Relaxed surfaces of Be2SnSiP4 (I-4)

Miller indices refer to the conventional cell with roughly a = 5.3 Å, c = 10.6 Å. A slab's termination, or an adsorbate's site, needn't be the most stable one. Unless it was free, the lattice is the bulk crystal's, which may come from another functional.

A (101) slab (12 Be, 24 P, 6 Si and 6 Sn atoms), relaxed in r2SCAN with the first 20 atoms held:
48
Lattice="6.4508 0 0 -2.1586 9.6089 0 0 0 28.4035" pbc="T T F"
Be 1.079 2.399 11.848
Be 3.225 7.204 11.848
P 0.183 4.366 12.325
P 2.329 9.17 12.325
Sn 4.305 3.84 13.025
Sn 0 8.645 13.025
P 1.037 1.158 13.679
P 3.183 5.962 13.679
Si 5.384 0.477 14.202
Si 1.079 5.281 14.202
P 4.261 2.294 14.974
P -0.044 7.098 14.974
Be 2.159 1.917 15.379
Be 4.305 6.722 15.379
P 0.996 3.697 15.829
P 3.142 8.502 15.829
Be 5.384 3.358 16.556
Be 1.079 8.162 16.556
P 2.342 0.52 17.033
P 4.488 5.324 17.033
P 2.362 3.624 7.587
Sn 2.069 7.282 7.798
P -1.575 7.192 7.929
Sn -0.136 3.013 8.049
Be 2.929 1.763 8.166
P 1.109 9.537 8.977
P 5.186 5.29 9.077
Si -1.021 8.914 9.489
Si 3.101 4.423 9.573
P -0.01 1.265 10.078
P 2.043 6.274 10.222
Be 4.356 0.915 10.618
Be 0.029 5.818 10.748
P 3.164 2.731 11.104
P -1.187 7.521 11.231
Sn 0.007 0.027 17.713
Sn 2.177 4.761 17.78
P 5.312 2.132 18.387
P 1.016 6.903 18.39
Si -1.073 6.123 18.943
Si 3.195 1.452 18.965
P 4.223 7.982 19.669
Be 0.011 3.279 19.757
P 2.177 3.286 19.791
Be 2.053 8.076 19.809
Be -0.574 8.919 20.434
P 5.247 4.715 20.615
P 3.368 0.135 20.784

A (001) slab (12 Be, 24 P, 6 Si and 6 Sn atoms), relaxed in r2SCAN with the first 20 atoms held:
48
Lattice="5.262 0 0 0 10.5239 0 0 0 30.089" pbc="T T F"
Sn 0 0 12.41
Be 2.631 2.631 12.41
Sn 0 5.262 12.41
Be 2.631 7.893 12.41
P 3.832 1.48 13.808
P 1.43 3.782 13.808
P 3.832 6.742 13.808
P 1.43 9.044 13.808
Si 2.631 0 15.044
Be 0 2.631 15.044
Si 2.631 5.262 15.044
Be 0 7.893 15.044
P 1.151 1.201 16.281
P 4.111 4.061 16.281
P 1.151 6.463 16.281
P 4.111 9.323 16.281
Be 0 0 17.679
Sn 2.631 2.631 17.679
Be 0 5.262 17.679
Sn 2.631 7.893 17.679
Sn 4.286 8.074 6.941
P 1.188 8.934 8.295
P 4.053 1.344 8.353
P 0.797 4.56 8.465
P 4.368 6.061 8.71
Be 0.454 0.284 8.921
Si 5.081 2.838 9.634
Be 2.511 5.251 9.749
Be 2.963 0.234 9.806
Si 0.099 7.764 9.874
P 1.379 1.47 10.837
P 3.795 9.072 10.976
P 3.672 3.871 11.054
P 1.573 6.662 11.113
P 1.168 4.149 19
P 4.124 1.156 19.116
P 4.055 6.424 19.068
P 1.225 9.353 19.144
Be 2.55 5.314 20.216
Be 2.959 10.19 20.196
Si 0.022 2.747 20.358
Si 5.214 7.871 20.393
P 3.486 3.772 21.414
P 1.241 6.42 21.582
P 4.058 9.22 21.75
Be 2.641 7.824 21.931
P 1.693 2.468 22.007
Sn 0.215 4.434 23.218

A (121) slab (10 Be, 20 P, 5 Si and 5 Sn atoms), relaxed in r2SCAN with the first 15 atoms held:
40
Lattice="6.4508 0 0 -0.0125 9.8483 0 0 0 25.5523" pbc="T T F"
P 4.248 4.744 10.772
Be 2.146 4.22 10.948
P 3.17 8.585 11.389
Si 1.067 7.737 11.522
P 2.329 2.202 11.733
Sn 0 1.406 12.096
P 0.983 5.568 12.194
Be 5.372 4.923 12.671
P 6.394 8.964 13.069
Be 4.292 8.44 13.245
P 5.329 2.957 13.686
Si 3.225 2.109 13.819
P 4.475 6.422 14.03
Sn 2.146 5.626 14.393
P 3.129 9.788 14.491
P 4.178 4.242 7.243
P 3.305 6.304 7.487
Sn 2.327 2.694 7.917
P 2.278 0.333 8.269
Be 1.411 6.25 8.476
Be 0.34 0.097 8.982
P 0.892 4.312 9.061
Si 5.246 3.559 9.215
P 0.221 7.827 9.404
Sn 4.27 7 9.722
P 5.26 1.342 9.801
Be 3.194 0.699 10.332
Be 1.062 9.135 14.924
P 2.076 3.332 15.337
Be 6.398 2.892 15.612
P 0.893 7.151 15.925
P 0.18 0.844 16.232
Si 5.253 6.186 16.17
Sn 4.395 9.716 16.752
Be 3.518 3.241 16.928
P 5.403 4.165 17.044
Be 2.186 7.779 17.438
Si 1.652 0.148 17.732
P 4.231 7.448 17.741
P 3.246 1.544 18.253

A (112) slab (8 Be, 16 P, 4 Si and 4 Sn atoms), relaxed in r2SCAN with the first 16 atoms held:
32
Lattice="6.4508 0 0 0 7.4415 0 0 0 24.2725" pbc="T T F"
P 2.329 3.685 10.179
P 5.329 5.778 10.218
P 5.288 1.663 10.276
P 2.102 0.035 10.502
Be 0 0 11.054
Be 3.225 1.86 11.054
Sn 0 3.721 11.054
Si 3.225 5.581 11.054
P 0.183 7.406 13.219
P 3.183 2.058 13.257
P 3.142 5.384 13.315
P 6.407 3.756 13.541
Sn 4.305 0 14.093
Si 1.079 1.86 14.093
Be 4.305 3.721 14.093
Be 1.079 5.581 14.093
P 0.314 1.949 6.987
P 3.925 0.001 7.09
Be 1.402 3.647 7.42
P 0.296 5.376 7.383
Sn 1.591 7.428 7.937
Si 4.803 1.81 8.078
P 3.405 3.754 8.115
Be 4.752 5.652 8.073
P 1.058 1.711 16.347
P 4.374 3.643 16.319
P 1.096 5.571 16.311
Be 5.413 1.799 16.628
Be 2.106 7.354 16.642
P 4.254 7.416 16.67
Si 5.435 5.504 16.965
Sn 2.16 3.653 17.737

A (123) slab (24 Be, 48 P, 12 Si and 12 Sn atoms), relaxed in r2SCAN with the first 36 atoms held:
96
Lattice="6.4508 0 0 2.1586 23.1375 0 0 0 26.0108" pbc="T T F"
Sn 6.463 9.576 11.05
Sn 4.317 21.145 11.05
P 3.322 0.197 11.26
P 1.176 11.765 11.26
Si 3.238 7.781 11.539
Si 7.543 19.35 11.539
P 4.134 9.84 11.884
P 8.439 21.408 11.884
Be 6.463 5.986 12.028
Be 4.317 17.554 12.028
P 1.135 7.81 12.397
P 5.439 19.379 12.397
Be 3.238 4.191 12.517
Be 7.543 15.759 12.517
P 4.362 6.097 12.57
P 2.215 17.665 12.57
Sn 6.463 2.396 13.005
Sn 4.317 13.964 13.005
P 1.176 4.585 13.215
P 5.48 16.154 13.215
Si 3.238 0.601 13.494
Si 7.543 12.169 13.494
P 4.134 2.66 13.839
P 1.988 14.228 13.839
Be 4.317 10.374 13.983
Be 2.171 21.943 13.983
P 1.135 0.63 14.352
P 5.439 12.199 14.352
Be 1.092 8.579 14.472
P 2.215 10.485 14.525
Be 5.397 20.148 14.472
P 6.52 22.054 14.525
Sn 4.317 6.784 14.961
Sn 2.171 18.353 14.961
P 5.48 8.974 15.17
P 3.334 20.543 15.17
P 5.342 3.358 7.343
Sn 4.365 1.154 7.436
P 3.584 13.207 7.621
P 5.826 12.906 7.775
P 1.924 1.071 7.861
Si 3.35 22.195 8.128
Si 5.348 10.851 8.157
Sn 2.161 5.093 8.525
P 6.495 8.972 8.507
Be 2.152 9.205 8.542
P 3.214 11.068 8.482
Sn 6.558 16.517 8.465
P 7.628 22.24 8.462
P 4.434 20.295 8.578
Be 6.572 20.44 8.579
Be 5.315 7.183 9.064
Be 3.241 18.498 9.078
P 3.23 7.501 9.281
P 7.607 18.799 9.342
Si 5.314 3.503 9.567
Si 3.237 14.705 9.598
P 4.273 16.766 9.755
P 6.365 5.509 9.87
Be 2.179 1.688 10.119
Be 6.46 13.2 10.115
P 7.58 15.014 10.336
P 3.218 3.565 10.415
P 6.491 1.787 10.581
Be 7.557 23.023 10.64
Be 3.247 11.41 10.696
P 4.421 13.204 10.735
Si 1.156 4.911 15.457
Si 5.439 16.463 15.481
P 1.977 7.015 15.762
P 6.282 18.56 15.78
Be 2.129 14.694 16.047
Be 4.193 3.245 16.078
P 5.486 5.009 16.294
Be 5.424 12.97 16.276
P 3.317 16.549 16.294
Be 1.111 1.459 16.418
P 5.454 1.68 16.614
P 2.16 3.365 16.633
P 6.495 14.861 16.653
Sn 2.214 11.162 17.029
Sn 6.346 22.705 17.017
P 3.416 13.326 17.057
Si 5.337 9.395 17.441
Si 3.195 21.014 17.42
Be 5.96 6.423 17.709
Be 1.878 7.968 17.664
P 6.251 11.493 17.668
Be 3.776 17.999 17.68
Be 6.158 19.551 17.672
P 4.019 23.076 17.807
P 7.581 20.978 18.326
P 3.297 9.377 18.377
P 4.319 19.573 18.748
P 6.504 8.013 18.766
Sn 5.294 13.746 18.87

A (114) slab (10 Be, 20 P, 5 Si and 5 Sn atoms), relaxed in r2SCAN with the first 16 atoms held:
40
Lattice="7.4415 0 0 3.7208 9.1184 0 0 0 24.0039" pbc="T T F"
P 9.105 5.303 10.326
Si 1.86 3.041 10.413
Be 5.581 3.041 10.413
P 5.778 5.245 10.367
P 3.756 8.569 11.441
Sn 3.721 6.082 11.488
Be 7.442 6.082 11.488
P 7.406 8.248 11.668
P 2.058 2.208 12.518
P 5.384 2.266 12.477
Be 1.86 0.004 12.563
Si 5.581 0.004 12.563
Be 3.721 3.045 13.638
Sn 7.442 3.045 13.638
P 7.477 5.533 13.591
P 3.685 5.211 13.819
P 3.758 5.523 7.031
P 7.425 5.81 7.015
Sn 8.303 3.556 7.34
Be 3.349 3.643 7.634
P 5.414 8.355 8.059
Be 9.396 6.049 8.238
Si 5.551 6.107 8.246
P 9.61 8.11 8.742
Be 0.146 0.118 9.235
P 3.787 2.492 9.33
Sn 7.403 9.089 9.258
P 7.407 2.273 9.413
P 5.559 8.343 14.641
Si 5.626 6.08 14.729
Be 9.264 6.126 14.679
P 9.386 8.323 14.687
Be 0.044 0.022 15.299
P 3.707 2.494 15.828
P 7.362 2.025 16.036
Si 1.71 3.337 16.339
Sn 7.443 8.985 16.332
Be 5.649 3.311 16.368
P 8.51 5.37 16.72
P 6.255 5.281 16.789
